Relaxed structures from a DFT study of Zn on W's site at the ⟨100⟩ edge dislocation in W (Im-3m)

They can include metastable forms and reference structures, such as a clean host or a free molecule. Learned potentials proposed many of the starting structures, and made any amorphous part.

The defect in the dipole's cell (W587Zn), relaxed in PBEsol with the first 380 atoms held:
588
Lattice="33.445 0 0 0.0809 31.2054 2.2307 0 0 8.9226" pbc="T T T"
W 2.45 0.112 2.232
W 15.821 0.064 2.232
W 5.795 0.27 2.232
W 12.425 0.322 2.232
W 9.115 0.389 2.233
W 24.232 1.835 2.231
W 20.968 1.888 2.232
W 27.504 1.912 2.231
W 30.802 2.045 2.232
W 17.658 2.068 2.232
W 0.664 2.185 2.232
W 3.999 2.333 2.232
W 14.274 2.309 2.232
W 7.396 2.539 2.232
W 10.779 2.627 2.232
W 22.636 4.068 2.231
W 25.859 4.076 2.231
W 19.402 4.161 2.232
W 29.096 4.163 2.231
W 16.137 4.323 2.232
W 32.348 4.284 2.231
W 2.171 4.414 2.232
W 12.809 4.541 2.233
W 5.481 4.56 2.232
W 8.957 4.834 2.232
W 21.084 6.326 2.231
W 24.266 6.288 2.231
W 27.449 6.329 2.231
W 17.896 6.437 2.232
W 30.641 6.422 2.231
W 0.392 6.541 2.232
W 14.69 6.59 2.232
W 3.595 6.667 2.232
W 11.393 6.681 2.233
W 6.807 6.814 2.232
W 22.718 8.534 2.231
W 25.854 8.534 2.232
W 19.59 8.608 2.232
W 28.993 8.598 2.231
W 16.487 8.743 2.232
W 32.126 8.707 2.232
W 1.792 8.837 2.232
W 13.454 8.913 2.232
W 4.85 8.987 2.232
W 7.802 9.185 2.233
W 10.563 9.183 2.232
W 21.205 10.814 2.231
W 24.3 10.77 2.231
W 27.401 10.803 2.231
W 18.135 10.932 2.232
W 30.495 10.9 2.231
W 0.12 11.032 2.232
W 15.109 11.109 2.232
W 3.159 11.185 2.232
W 12.132 11.34 2.232
W 6.156 11.366 2.233
W 9.147 11.52 2.232
W 31.969 13.237 2.232
W 1.557 13.392 2.232
W 13.679 13.516 2.232
W 4.576 13.559 2.232
W 7.603 13.698 2.233
W 10.657 13.694 2.232
W 33.437 15.603 2.232
W 3.022 15.76 2.233
W 6.063 15.893 2.233
W 9.124 15.944 2.233
W 12.184 15.875 2.233
W 1.46 17.969 2.232
W 4.512 18.101 2.233
W 7.584 18.179 2.233
W 10.661 18.172 2.233
W 2.935 20.306 2.233
W 6.028 20.403 2.233
W 9.13 20.437 2.233
W 1.303 22.499 2.233
W 4.436 22.608 2.233
W 7.576 22.673 2.232
W 10.712 22.672 2.233
W 2.789 24.784 2.233
W 5.981 24.877 2.233
W 9.164 24.918 2.233
W 1.082 26.922 2.233
W 4.334 27.044 2.233
W 7.571 27.131 2.233
W 10.794 27.138 2.233
W 32.765 29.021 2.232
W 2.628 29.161 2.232
W 5.926 29.295 2.233
W 12.462 29.318 2.232
W 9.198 29.371 2.233
W 30.98 31.095 2.232
W 0.782 0.036 4.463
W 4.119 0.189 4.463
W 14.101 0.205 4.463
W 7.46 0.346 4.463
W 10.766 0.388 4.463
W 22.601 1.844 4.462
W 25.863 1.861 4.462
W 19.317 1.969 4.462
W 29.15 1.976 4.462
W 32.454 2.115 4.462
W 15.971 2.182 4.463
W 2.324 2.257 4.463
W 5.684 2.424 4.463
W 12.457 2.529 4.462
W 9.075 2.605 4.463
W 21.022 4.102 4.462
W 24.245 4.059 4.462
W 27.475 4.113 4.462
W 17.77 4.238 4.462
W 30.719 4.221 4.462
W 0.532 4.348 4.462
W 14.488 4.428 4.463
W 3.808 4.481 4.462
W 7.179 4.674 4.463
W 10.594 4.912 4.462
W 22.674 6.297 4.462
W 25.855 6.3 4.462
W 19.489 6.374 4.462
W 29.042 6.37 4.462
W 16.29 6.512 4.463
W 32.237 6.48 4.462
W 1.988 6.603 4.462
W 5.187 6.731 4.463
W 13.061 6.655 4.463
W 8.479 6.904 4.462
W 24.284 8.525 4.462
W 21.151 8.563 4.462
W 27.423 8.559 4.462
W 30.56 8.65 4.462
W 18.032 8.67 4.462
W 0.24 8.77 4.463
W 14.951 8.826 4.463
W 3.329 8.908 4.463
W 11.968 9.009 4.462
W 6.335 9.067 4.464
W 9.197 9.36 4.463
W 22.75 10.782 4.462
W 25.85 10.777 4.462
W 28.95 10.845 4.462
W 19.666 10.865 4.462
W 16.614 11.014 4.463
W 32.033 10.962 4.462
W 1.644 11.107 4.463
W 13.614 11.212 4.463
W 4.661 11.273 4.463
W 7.637 11.475 4.463
W 10.658 11.481 4.463
W 30.446 13.166 4.462
W 0.043 13.313 4.463
W 15.179 13.408 4.463
W 3.068 13.475 4.463
W 6.085 13.639 4.463
W 12.176 13.619 4.463
W 9.13 13.722 4.463
W 31.923 15.524 4.463
W 1.507 15.683 4.463
W 4.54 15.831 4.463
W 13.7 15.797 4.463
W 7.59 15.933 4.464
W 10.656 15.926 4.463
W 33.387 17.894 4.463
W 2.984 18.04 4.463
W 12.194 18.133 4.463
W 6.046 18.15 4.464
W 9.123 18.187 4.464
W 1.396 20.244 4.463
W 4.48 20.361 4.463
W 7.579 20.429 4.463
W 10.68 20.424 4.464
W 2.869 22.557 4.463
W 6.007 22.647 4.463
W 9.146 22.681 4.463
W 1.193 24.726 4.463
W 4.387 24.836 4.464
W 7.574 24.906 4.463
W 10.756 24.91 4.463
W 32.898 26.858 4.463
W 2.711 26.986 4.463
W 5.955 27.093 4.463
W 9.185 27.148 4.463
W 12.408 27.104 4.463
W 0.975 29.091 4.463
W 4.28 29.231 4.463
W 14.113 29.237 4.463
W 7.566 29.345 4.463
W 10.829 29.363 4.463
W 29.31 31.017 4.463
W 32.647 31.17 4.463
W 2.45 0.112 6.693
W 15.821 0.064 6.694
W 5.795 0.27 6.694
W 12.425 0.322 6.694
W 9.115 0.389 6.694
W 24.232 1.835 6.693
W 20.968 1.888 6.693
W 27.504 1.912 6.693
W 30.802 2.045 6.693
W 17.658 2.068 6.693
W 0.664 2.185 6.693
W 3.999 2.333 6.693
W 14.274 2.309 6.694
W 7.396 2.539 6.694
W 10.779 2.627 6.694
W 22.636 4.068 6.693
W 25.859 4.076 6.693
W 19.402 4.161 6.693
W 29.096 4.163 6.693
W 16.137 4.323 6.693
W 32.348 4.284 6.693
W 2.171 4.414 6.693
W 12.809 4.541 6.694
W 5.481 4.56 6.694
W 8.957 4.834 6.694
W 21.084 6.326 6.693
W 24.266 6.288 6.693
W 27.449 6.329 6.693
W 17.896 6.437 6.693
W 30.641 6.422 6.693
W 0.392 6.541 6.693
W 14.69 6.59 6.693
W 3.595 6.667 6.693
W 11.393 6.681 6.694
W 6.807 6.814 6.693
W 22.718 8.534 6.693
W 25.854 8.534 6.693
W 19.59 8.608 6.693
W 28.993 8.598 6.693
W 16.487 8.743 6.693
W 32.126 8.707 6.693
W 1.792 8.837 6.693
W 13.454 8.913 6.693
W 4.85 8.987 6.694
W 7.802 9.185 6.694
W 10.563 9.183 6.694
W 21.205 10.814 6.693
W 24.3 10.77 6.692
W 27.401 10.803 6.693
W 18.135 10.932 6.693
W 30.495 10.9 6.693
W 0.12 11.032 6.693
W 15.109 11.109 6.693
W 3.159 11.185 6.693
W 12.132 11.34 6.693
W 6.156 11.366 6.694
W 9.147 11.52 6.694
W 31.969 13.237 6.693
W 1.557 13.392 6.693
W 13.679 13.516 6.694
W 4.576 13.559 6.694
W 7.603 13.698 6.694
W 10.657 13.694 6.694
W 33.437 15.603 6.694
W 3.022 15.76 6.694
W 6.063 15.893 6.694
W 9.124 15.944 6.694
W 12.184 15.875 6.694
W 1.46 17.969 6.694
W 4.512 18.101 6.694
W 7.584 18.179 6.694
W 10.661 18.172 6.694
W 2.935 20.306 6.694
W 6.028 20.403 6.694
W 9.13 20.437 6.694
W 1.303 22.499 6.694
W 4.436 22.608 6.694
W 7.576 22.673 6.694
W 10.712 22.672 6.694
W 2.789 24.784 6.694
W 5.981 24.877 6.694
W 9.164 24.918 6.694
W 1.082 26.922 6.694
W 4.334 27.044 6.694
W 7.571 27.131 6.694
W 10.794 27.138 6.694
W 32.765 29.021 6.693
W 2.628 29.161 6.694
W 5.926 29.295 6.694
W 12.462 29.318 6.694
W 9.198 29.371 6.694
W 30.98 31.095 6.693
W 0.782 0.036 8.924
W 4.119 0.189 8.924
W 14.101 0.205 8.925
W 7.46 0.346 8.925
W 10.766 0.388 8.925
W 22.601 1.844 8.924
W 25.863 1.861 8.924
W 19.317 1.969 8.924
W 29.15 1.976 8.924
W 32.454 2.115 8.924
W 15.971 2.182 8.924
W 2.324 2.257 8.924
W 5.684 2.424 8.925
W 12.457 2.529 8.924
W 9.075 2.605 8.925
W 21.022 4.102 8.924
W 24.245 4.059 8.924
W 27.475 4.113 8.924
W 17.77 4.238 8.924
W 30.719 4.221 8.924
W 0.532 4.348 8.924
W 14.488 4.428 8.925
W 3.808 4.481 8.924
W 7.179 4.674 8.924
W 10.594 4.912 8.924
W 22.674 6.297 8.924
W 25.855 6.3 8.924
W 19.489 6.374 8.924
W 29.042 6.37 8.923
W 16.29 6.512 8.924
W 32.237 6.48 8.924
W 1.988 6.603 8.924
W 5.187 6.731 8.925
W 13.061 6.655 8.925
W 8.479 6.904 8.924
W 24.284 8.525 8.924
W 21.151 8.563 8.924
W 27.423 8.559 8.924
W 30.56 8.65 8.924
W 18.032 8.67 8.924
W 0.24 8.77 8.924
W 14.951 8.826 8.924
W 3.329 8.908 8.924
W 11.968 9.009 8.924
W 6.335 9.067 8.925
W 9.196 9.36 8.925
W 22.75 10.782 8.924
W 25.85 10.777 8.924
W 28.95 10.845 8.924
W 19.666 10.865 8.924
W 16.614 11.014 8.925
W 32.033 10.962 8.924
W 1.644 11.107 8.925
W 13.614 11.212 8.924
W 4.661 11.273 8.925
W 7.637 11.475 8.925
W 10.658 11.481 8.925
W 30.446 13.166 8.924
W 0.043 13.313 8.925
W 15.179 13.408 8.924
W 3.068 13.475 8.924
W 6.085 13.639 8.925
W 12.176 13.619 8.925
W 9.13 13.722 8.925
W 31.923 15.524 8.924
W 1.507 15.683 8.924
W 4.54 15.831 8.924
W 13.7 15.797 8.924
W 7.59 15.933 8.924
W 10.656 15.926 8.924
W 33.387 17.894 8.923
W 2.984 18.04 8.924
W 12.194 18.133 8.924
W 6.046 18.15 8.924
W 9.123 18.187 8.924
W 1.396 20.244 8.924
W 4.48 20.361 8.924
W 7.579 20.429 8.924
W 10.68 20.424 8.924
W 2.869 22.557 8.924
W 6.007 22.647 8.924
W 9.146 22.681 8.924
W 1.193 24.726 8.924
W 4.387 24.836 8.924
W 7.574 24.906 8.924
W 10.756 24.91 8.924
W 32.898 26.858 8.924
W 2.711 26.986 8.924
W 5.955 27.093 8.924
W 9.185 27.148 8.924
W 12.408 27.104 8.924
W 0.975 29.091 8.924
W 4.28 29.231 8.924
W 14.113 29.237 8.924
W 7.566 29.345 8.924
W 10.829 29.363 8.924
W 29.31 31.017 8.923
W 32.647 31.17 8.924
W 22.771 13.034 2.231
W 25.848 13.03 2.231
W 19.71 13.131 2.232
W 28.917 13.109 2.231
W 16.682 13.304 2.232
W 21.245 15.325 2.231
W 24.309 15.262 2.231
W 27.367 15.32 2.231
W 18.217 15.499 2.232
W 30.406 15.452 2.232
W 15.208 15.702 2.232
W 22.774 17.498 2.231
W 25.819 17.523 2.231
W 19.752 17.684 2.231
W 28.843 17.659 2.231
W 31.867 17.818 2.232
W 16.75 17.902 2.232
W 13.722 18.074 2.232
W 24.254 19.706 2.231
W 21.301 19.838 2.232
W 27.241 19.87 2.231
W 30.253 20.029 2.232
W 18.327 20.1 2.232
W 33.304 20.176 2.232
W 15.3 20.278 2.232
W 12.226 20.394 2.232
Zn 22.82 22.049 2.232
W 25.516 22.059 2.231
W 28.536 22.227 2.232
W 20.067 22.284 2.232
W 31.624 22.37 2.232
W 16.975 22.462 2.231
W 13.849 22.599 2.232
W 26.614 24.398 2.232
W 29.829 24.538 2.232
W 18.76 24.606 2.232
W 22.106 24.551 2.231
W 33.036 24.664 2.232
W 15.545 24.767 2.232
W 12.349 24.88 2.232
W 24.52 26.379 2.232
W 20.65 26.638 2.232
W 27.954 26.647 2.232
W 31.259 26.79 2.232
W 17.31 26.876 2.232
W 14.034 27.043 2.232
W 22.659 28.577 2.232
W 26.044 28.678 2.232
W 19.16 28.891 2.232
W 29.435 28.875 2.232
W 15.776 29.135 2.232
W 24.316 30.818 2.231
W 21.007 30.882 2.232
W 27.637 30.939 2.232
W 17.612 31.138 2.232
W 24.161 21.89 4.442
W 24.309 13.019 4.461
W 21.237 13.071 4.462
W 27.384 13.06 4.462
W 18.192 13.209 4.463
W 22.775 15.276 4.463
W 25.841 15.279 4.46
W 19.727 15.403 4.46
W 28.888 15.382 4.462
W 16.713 15.603 4.463
W 24.298 17.486 4.463
W 21.253 17.573 4.465
W 27.334 17.585 4.459
W 30.355 17.739 4.462
W 18.253 17.798 4.46
W 15.24 17.996 4.462
W 22.765 19.707 4.456
W 25.766 19.76 4.463
W 28.75 19.945 4.459
W 19.816 19.984 4.461
W 31.777 20.102 4.462
W 16.82 20.194 4.459
W 13.766 20.343 4.463
W 21.476 22.162 4.48
W 27.048 22.153 4.456
W 30.084 22.3 4.462
W 18.498 22.378 4.458
W 33.184 22.436 4.462
W 15.408 22.537 4.462
W 12.282 22.644 4.462
W 24.973 24.32 4.474
W 20.398 24.536 4.462
W 28.238 24.474 4.461
W 31.439 24.601 4.463
W 17.153 24.69 4.46
W 13.946 24.833 4.462
W 22.86 26.281 4.453
W 26.268 26.544 4.464
W 29.623 26.724 4.462
W 18.958 26.766 4.463
W 15.669 26.965 4.462
W 24.362 28.603 4.461
W 20.975 28.668 4.458
W 27.753 28.787 4.461
W 17.466 29.02 4.464
W 31.107 28.95 4.462
W 22.663 30.817 4.462
W 25.971 30.864 4.463
W 19.33 31 4.463
W 22.771 13.032 6.693
W 25.848 13.03 6.693
W 19.71 13.132 6.693
W 28.918 13.107 6.693
W 16.682 13.303 6.693
W 21.246 15.325 6.693
W 24.307 15.263 6.693
W 27.366 15.322 6.692
W 18.219 15.5 6.693
W 30.405 15.451 6.693
W 15.209 15.702 6.693
W 22.773 17.512 6.693
W 25.823 17.519 6.692
W 19.747 17.68 6.693
W 28.845 17.659 6.693
W 31.867 17.818 6.693
W 16.746 17.902 6.693
W 13.72 18.073 6.693
W 24.275 19.694 6.693
W 21.286 19.84 6.693
W 27.254 19.856 6.692
W 30.258 20.026 6.693
W 18.323 20.096 6.693
W 33.305 20.175 6.693
W 15.298 20.276 6.693
W 12.226 20.394 6.693
W 22.846 21.962 6.693
W 25.602 22.038 6.692
W 28.563 22.222 6.693
W 19.967 22.286 6.693
W 31.63 22.369 6.693
W 16.947 22.461 6.693
W 13.844 22.599 6.694
W 26.623 24.397 6.693
W 22.059 24.502 6.693
W 29.83 24.537 6.693
W 18.755 24.611 6.694
W 33.036 24.664 6.694
W 15.543 24.768 6.693
W 12.349 24.881 6.694
W 24.475 26.38 6.693
W 20.652 26.65 6.693
W 27.957 26.65 6.693
W 31.26 26.791 6.694
W 17.303 26.879 6.693
W 14.032 27.044 6.693
W 22.654 28.579 6.693
W 26.038 28.672 6.693
W 19.167 28.889 6.693
W 29.435 28.875 6.693
W 15.776 29.136 6.693
W 24.315 30.818 6.693
W 21.007 30.881 6.693
W 27.636 30.938 6.693
W 17.612 31.139 6.693
W 24.309 13.019 8.924
W 21.237 13.071 8.924
W 27.384 13.061 8.923
W 18.192 13.21 8.924
W 22.775 15.276 8.923
W 25.841 15.279 8.925
W 19.727 15.403 8.925
W 28.888 15.382 8.923
W 16.713 15.603 8.923
W 24.299 17.486 8.922
W 21.253 17.573 8.921
W 27.334 17.585 8.926
W 30.355 17.739 8.924
W 18.252 17.798 8.926
W 15.24 17.996 8.925
W 22.765 19.707 8.93
W 25.766 19.76 8.922
W 28.75 19.946 8.927
W 19.816 19.983 8.924
W 31.777 20.102 8.924
W 16.82 20.194 8.926
W 13.766 20.343 8.924
W 24.159 21.891 8.942
W 21.475 22.16 8.908
W 27.048 22.153 8.928
W 30.084 22.3 8.924
W 18.497 22.378 8.929
W 33.184 22.436 8.925
W 15.408 22.537 8.926
W 12.282 22.644 8.925
W 24.973 24.32 8.913
W 20.399 24.535 8.924
W 28.238 24.474 8.924
W 31.439 24.601 8.924
W 17.154 24.69 8.926
W 13.946 24.833 8.924
W 22.861 26.281 8.935
W 26.268 26.544 8.922
W 29.623 26.724 8.924
W 18.958 26.766 8.923
W 15.669 26.965 8.924
W 24.362 28.602 8.924
W 20.975 28.668 8.93
W 27.753 28.787 8.924
W 17.466 29.02 8.923
W 31.107 28.95 8.924
W 22.664 30.817 8.924
W 25.972 30.864 8.923
W 19.33 31 8.923
